Relaxed structures: In0.1875Ga0.8125As0.6875Sb0.3125/In0.1875Al0.8125As0.75Sb0.25 on InP(001)

Each layer is strained to the substrate's lattice, and an alloy is one quasirandom cell.

A superlattice of the two layers (Al19As36Ga20In9Sb12), relaxed in r2SCAN:
96
Lattice="8.3226 0 0 0 8.3226 0 0 0 35.1163" pbc="T T T"
In 0.078 8.28 0.694
Ga 0.04 4.2 0.842
Ga 4.068 8.176 0.802
Ga 4.129 4.269 0.89
As 6.237 4.195 2.232
As 2.09 4.2 2.289
As 2.141 8.284 2.309
Sb 6.174 8.297 2.321
Ga 2.125 2.087 3.652
Ga 6.204 2.203 3.725
Ga 6.237 6.125 3.749
Ga 2.091 6.238 3.702
As 0.026 2.168 5.012
As 0.007 6.158 5.043
As 4.158 6.229 5.104
As 4.138 2.088 5.155
In 8.297 0 6.53
Ga 0.072 4.167 6.456
Ga 4.078 4.197 6.485
Ga 4.173 8.273 6.559
As 2.07 4.268 7.872
Sb 6.236 4.162 7.986
As 2.157 8.202 7.988
As 6.159 8.296 8.083
In 2.12 2.12 9.343
Ga 2.034 6.185 9.439
Ga 6.185 1.998 9.481
Ga 6.296 6.294 9.555
As 0.037 6.155 10.929
Sb 8.269 2.159 11.006
Sb 4.192 2.092 11.15
Sb 4.129 6.232 11.068
In 0.116 8.214 12.54
Ga 8.311 4.26 12.565
Ga 4.19 4.185 12.703
Ga 4.047 8.308 12.66
As 2.064 4.181 13.998
As 6.275 4.199 14.072
Sb 6.185 8.311 14.135
As 2.143 8.32 14.179
Ga 2.075 2.152 15.473
Ga 2.105 6.187 15.461
Ga 6.261 2.195 15.559
Ga 6.231 6.147 15.571
As 0.038 6.205 16.845
As 0.037 2.134 16.929
As 4.136 2.153 16.916
As 4.134 6.186 16.903
Al 0.095 8.286 18.174
Al 4.07 8.314 18.193
Al 0.022 4.22 18.309
Al 4.147 4.19 18.356
As 2.069 8.205 19.632
As 2.065 4.277 19.691
As 6.266 4.278 19.692
Sb 6.256 8.244 19.671
In 2.013 2.067 21.095
Al 2.074 6.245 21.177
In 6.348 2.178 21.257
Al 6.252 6.162 21.284
As 0.037 6.232 22.642
As 4.129 6.227 22.631
Sb 4.116 2.085 22.849
As 0.083 2.089 22.856
Al 0.101 4.213 24.125
Al 0.086 8.272 24.111
Al 4.059 4.319 24.207
Al 4.075 8.157 24.192
As 2.057 4.299 25.604
As 2.058 8.194 25.598
Sb 6.26 4.185 25.684
Sb 6.262 8.303 25.678
In 2.08 2.095 27.066
Al 2.06 6.238 27.099
Al 6.242 2.077 27.288
Al 6.259 6.251 27.29
As 4.107 6.245 28.541
As 0.054 6.237 28.558
As 4.193 2.087 28.678
As 8.289 2.095 28.689
Al 0.005 4.228 30.006
Al 4.152 4.214 29.987
Al 0.102 8.271 29.96
Al 4.055 8.281 29.973
As 2.087 4.285 31.343
As 6.231 4.308 31.364
As 2.067 8.201 31.436
Sb 6.252 8.206 31.443
In 2.028 2.126 32.816
In 6.317 2.208 32.923
Al 2.091 6.184 32.92
Al 6.22 6.118 33.042
As 0.031 6.088 34.335
As 4.117 6.186 34.422
As 0.048 2.223 34.502
Sb 4.131 2.092 34.575
